Relaxed structures: Fd-3m LuIr2(100) on Fm-3m Cu(100)

1 cell of LuIr2(100) on 4 of Cu(100), with [01-1] along [011]; the film is strained by −3.9% and −3.9% in the plane and +5.1% along its normal. The learned potential PET-MAD placed the film on the substrate, for up to three pairs of terminations. DFT then relaxed up to 6 Å on each side of the interface, with the rest of the substrate held and the rest of the film rigid, and the same atoms of each slab alone.

The interface (28 Cu, 14 Ir and 7 Lu atoms), relaxed in r2SCAN+rVV10:
49
Lattice="5.0479 0 0 0 5.0479 0 0 0 38.4" pbc="T T F"
Cu 0 2.523 6.827
Cu 2.524 2.523 6.827
Cu 0 5.047 6.827
Cu 2.524 5.047 6.827
Cu 1.261 1.261 8.545
Cu 3.785 1.261 8.545
Cu 1.261 3.784 8.545
Cu 3.785 3.784 8.545
Cu 0.001 0.001 10.322
Cu 2.525 0.001 10.322
Cu 0.001 2.525 10.322
Cu 2.525 2.525 10.322
Cu 1.262 1.262 12.076
Cu 3.786 1.262 12.076
Cu 1.262 3.786 12.076
Cu 3.786 3.786 12.076
Cu 2.524 0.003 13.848
Cu 0 2.524 13.834
Cu 2.524 2.52 13.849
Cu 0 5.046 13.834
Cu 1.246 1.261 15.622
Cu 3.801 1.261 15.621
Cu 1.251 3.785 15.607
Cu 3.796 3.785 15.607
Cu 2.523 0.018 17.354
Cu 5.047 0.03 17.425
Cu 2.523 2.501 17.354
Cu 5.047 2.494 17.422
Ir 1.281 3.783 19.263
Ir 3.765 3.783 19.262
Lu 2.52 1.258 19.992
Ir 5.044 0.016 21.148
Ir 5.043 2.499 21.146
Lu 2.514 3.782 22.083
Ir 1.252 1.259 23.102
Ir 3.758 1.258 23.076
Lu 5.038 3.783 24.018
Ir 2.521 2.52 25.035
Ir 2.519 5.043 25.035
Lu 5.044 1.259 26.012
Ir 1.258 3.781 26.995
Ir 3.786 3.786 26.994
Lu 2.52 1.257 27.865
Ir 5.046 2.499 28.939
Ir 0.002 0.002 28.95
Lu 2.522 3.78 29.754
Ir 1.33 1.258 30.891
Ir 3.726 1.254 30.898
Lu 5.045 3.775 31.672

The strained slab of Fd-3m LuIr2(100) alone (14 Ir and 7 Lu atoms), relaxed in r2SCAN+rVV10:
21
Lattice="5.0479 0 0 0 5.0479 0 0 0 25.6" pbc="T T F"
Ir 1.275 3.777 6.626
Ir 3.763 3.778 6.625
Lu 2.519 1.254 7.327
Ir 5.04 2.511 8.5
Ir 5.042 5.046 8.498
Lu 2.519 3.777 9.345
Ir 1.295 1.254 10.359
Ir 3.758 1.253 10.375
Lu 5.043 3.778 11.328
Ir 2.517 2.515 12.353
Ir 2.515 5.039 12.352
Lu 5.039 1.255 13.329
Ir 1.254 3.776 14.312
Ir 3.781 3.782 14.312
Lu 2.516 1.253 15.182
Ir 5.041 2.495 16.256
Ir 5.045 5.045 16.267
Lu 2.518 3.776 17.071
Ir 1.325 1.253 18.209
Ir 3.721 1.25 18.215
Lu 5.04 3.771 18.989

The interface (28 Cu, 14 Ir and 7 Lu atoms), relaxed in r2SCAN+rVV10:
49
Lattice="5.0479 0 0 0 5.0479 0 0 0 38.4" pbc="T T F"
Cu 0 2.523 6.944
Cu 2.524 2.523 6.944
Cu 0 5.047 6.944
Cu 2.524 5.047 6.944
Cu 1.261 1.261 8.662
Cu 3.785 1.261 8.662
Cu 1.261 3.784 8.662
Cu 3.785 3.784 8.662
Cu 0.001 0.001 10.44
Cu 2.525 0.001 10.44
Cu 0.001 2.525 10.44
Cu 2.525 2.525 10.44
Cu 1.262 1.262 12.194
Cu 3.786 1.262 12.194
Cu 1.262 3.786 12.194
Cu 3.786 3.786 12.194
Cu 0.004 0.016 13.938
Cu 0.004 2.508 13.938
Cu 2.513 0.01 13.985
Cu 2.514 2.515 13.986
Cu 1.187 3.786 15.708
Cu 3.853 3.788 15.672
Cu 1.192 1.263 15.829
Cu 3.825 1.262 15.753
Cu 2.547 2.613 17.309
Cu 2.541 4.957 17.312
Cu 4.977 0.006 17.806
Cu 4.984 2.536 17.804
Lu 2.104 1.265 19.383
Ir 3.376 3.786 19.61
Ir 0.758 3.804 20.081
Lu 4.707 1.277 21.09
Ir 2.289 2.55 21.878
Ir 2.295 5.04 21.886
Lu 4.815 3.8 22.914
Ir 1.036 1.273 23.822
Ir 3.561 1.282 23.855
Lu 2.314 3.802 24.817
Ir 4.837 0.015 25.793
Ir 4.839 2.539 25.793
Lu 2.314 1.276 26.77
Ir 1.049 3.802 27.743
Ir 3.595 3.8 27.755
Lu 4.839 1.273 28.776
Ir 2.317 2.529 29.633
Ir 2.316 5.047 29.656
Lu 4.843 3.797 30.858
Ir 1.036 1.271 31.536
Ir 3.602 1.272 31.532

The strained slab of Fd-3m LuIr2(100) alone (14 Ir and 7 Lu atoms), relaxed in r2SCAN+rVV10:
21
Lattice="5.0479 0 0 0 5.0479 0 0 0 25.6" pbc="T T F"
Lu 2.29 1.271 6.606
Ir 0.975 3.81 7.415
Ir 3.606 3.806 7.416
Lu 4.814 1.273 8.546
Ir 2.289 2.532 9.302
Ir 2.291 5.043 9.33
Lu 4.814 3.8 10.376
Ir 1.029 1.28 11.294
Ir 3.55 1.283 11.294
Lu 2.29 3.806 12.269
Ir 4.813 0.019 13.244
Ir 4.815 2.543 13.244
Lu 2.291 1.28 14.222
Ir 1.025 3.806 15.194
Ir 3.571 3.805 15.207
Lu 4.815 1.278 16.228
Ir 2.292 0.003 17.107
Ir 2.293 2.534 17.084
Lu 4.819 3.801 18.309
Ir 1.012 1.276 18.987
Ir 3.578 1.277 18.983

The interface (28 Cu, 14 Ir and 7 Lu atoms), relaxed in r2SCAN+rVV10:
49
Lattice="5.0479 0 0 0 5.0479 0 0 0 38.4" pbc="T T F"
Cu 0 2.523 6.73
Cu 2.524 2.523 6.73
Cu 0 5.047 6.73
Cu 2.524 5.047 6.73
Cu 1.261 1.261 8.448
Cu 3.785 1.261 8.448
Cu 1.261 3.784 8.448
Cu 3.785 3.784 8.448
Cu 0.001 0.001 10.226
Cu 2.525 0.001 10.226
Cu 0.001 2.525 10.226
Cu 2.525 2.525 10.226
Cu 1.262 1.262 11.979
Cu 3.786 1.262 11.979
Cu 1.262 3.786 11.979
Cu 3.786 3.786 11.979
Cu 0 5.043 13.733
Cu 2.522 5.043 13.732
Cu 2.524 2.53 13.78
Cu 5.046 2.53 13.78
Cu 1.26 1.208 15.518
Cu 3.784 1.209 15.52
Cu 1.26 3.844 15.557
Cu 3.785 3.847 15.558
Cu 2.534 2.485 17.14
Cu 5.034 2.485 17.14
Cu 2.559 0.077 17.52
Cu 5.004 0.081 17.526
Ir 1.259 3.517 18.999
Lu 3.779 2.622 19.615
Ir 5.046 0.196 20.52
Ir 2.487 0.185 20.571
Lu 1.26 2.671 21.603
Ir 3.797 3.986 22.432
Ir 3.787 1.464 22.503
Lu 1.271 0.201 23.471
Ir 0.016 2.778 24.426
Ir 2.532 2.77 24.418
Lu 3.812 0.241 25.406
Ir 1.287 1.502 26.381
Ir 1.288 4.026 26.381
Lu 3.809 2.762 27.324
Ir 2.619 0.241 28.277
Ir 0.092 0.233 28.409
Lu 1.242 2.757 29.251
Ir 3.767 3.978 30.232
Ir 3.774 1.522 30.254
Lu 1.196 0.229 31.215
Ir 2.07 2.748 31.795

The strained slab of Fd-3m LuIr2(100) alone (14 Ir and 7 Lu atoms), relaxed in r2SCAN+rVV10:
21
Lattice="5.0479 0 0 0 5.0479 0 0 0 25.92" pbc="T T F"
Ir 1.196 3.579 6.582
Lu 3.718 2.615 7.155
Ir 2.435 0.192 8.14
Ir 5.009 0.19 8.142
Lu 1.194 2.668 9.082
Ir 3.716 1.501 10.016
Ir 3.718 3.999 10.014
Lu 1.198 0.198 11.002
Ir 2.456 2.751 11.987
Ir 4.986 2.753 11.989
Lu 3.732 0.226 12.963
Ir 1.207 1.487 13.938
Ir 1.208 4.011 13.938
Lu 3.729 2.747 14.881
Ir 2.539 0.226 15.834
Ir 0.013 0.218 15.966
Lu 1.161 2.742 16.808
Ir 3.694 1.507 17.811
Ir 3.687 3.963 17.789
Lu 1.116 0.214 18.772
Ir 1.99 2.733 19.352
